Relaxed point defects in La2Ti3O9 (C2/m)

Each is one defect in a periodic cell, named by the atoms that it adds and removes. Nearby atoms may have rearranged, and its site needn't be the most stable one. Unless it was free, the lattice is the bulk crystal's, which may come from another functional.

Cr in place of one Ti atom (CrLa12O54Ti17, charge +1, atomic moments summing to 0.9 μB), loosely relaxed in r2SCAN:
84
Lattice="-5.4667 0 7.8039 -8.2038 8.1947 -0.0012 -8.2038 -8.1947 -0.0012" pbc="T T T"
O -8.282 -5.517 0.004
O -10.673 -2.728 0.01
O -2.549 0.094 0.003
Ti -11.001 -2.73 1.824
Ti -5.391 -2.734 1.796
Ti -13.63 -0.027 1.751
Ti -2.792 0.001 1.834
Ti -11.022 2.71 1.834
Ti -5.416 2.73 1.789
Ti -8.195 -5.474 1.872
Ti -8.201 -0.006 1.857
Ti -8.203 5.438 1.866
O -9.432 6.972 1.921
O -12.303 -4.101 2.025
O -6.868 -4.069 1.959
O -6.918 -1.447 2.002
O -15.15 1.247 2.024
O -6.852 1.397 2.026
O -9.493 1.453 1.979
O -15.015 -1.367 2.058
O -4.085 -1.382 2.102
O -12.297 -1.344 2.133
O -12.338 1.361 2.084
O -6.91 4.023 2.121
O -9.579 4.112 2.127
O -9.599 -6.791 2.226
O -9.513 -4.019 2.171
O -9.571 -1.377 2.202
O -4.119 1.352 2.162
O -12.316 4.094 2.197
La -10.963 -5.464 3.831
La -13.71 -2.769 3.836
O -13.621 -5.385 3.902
La -8.147 -2.703 3.878
O -5.606 -2.684 3.891
O -16.445 -2.603 3.902
La -16.4 -0.048 3.868
La -10.939 0.018 3.855
La -5.489 -0.007 3.857
O -8.133 0.07 3.896
O -10.906 2.574 3.887
La -13.665 2.72 3.857
La -8.207 2.697 3.904
La -10.909 5.465 3.88
O -10.919 8.035 3.906
O -11.127 -2.79 3.974
O -13.692 0.052 3.969
O -16.198 2.758 3.952
O -12.233 4.177 5.548
O -9.593 -1.356 5.575
O -17.733 1.366 5.576
O -9.567 4.092 5.634
O -12.241 -6.74 5.666
O -15.092 -4.13 5.665
O -9.557 -4.099 5.667
O -6.693 1.235 5.748
O -9.579 1.353 5.73
O -14.845 -1.494 5.75
O -17.751 -1.361 5.785
O -6.88 -1.418 5.816
O -12.321 -1.116 5.811
Cr -13.7 -0.034 5.831
O -12.491 1.542 5.803
O -14.844 3.875 5.846
O -12.461 6.99 5.775
Ti -13.667 -5.459 5.866
O -12.499 -3.854 5.898
Ti -10.842 -2.742 5.91
Ti -19.059 0 5.89
O -14.987 1.174 5.872
Ti -16.481 2.735 5.935
Ti -10.903 2.721 5.918
Ti -13.658 5.442 5.872
Ti -16.475 -2.781 5.954
Ti -8.268 -0.013 5.955
La -5.48 -0.039 7.748
La -13.63 -2.692 7.776
O -11.068 -2.65 7.772
O -13.703 -0.067 7.788
O -19.347 0.025 7.76
La -13.695 2.634 7.771
O -16.252 2.737 7.794
O -11.174 2.815 7.773
O -13.602 5.391 7.792
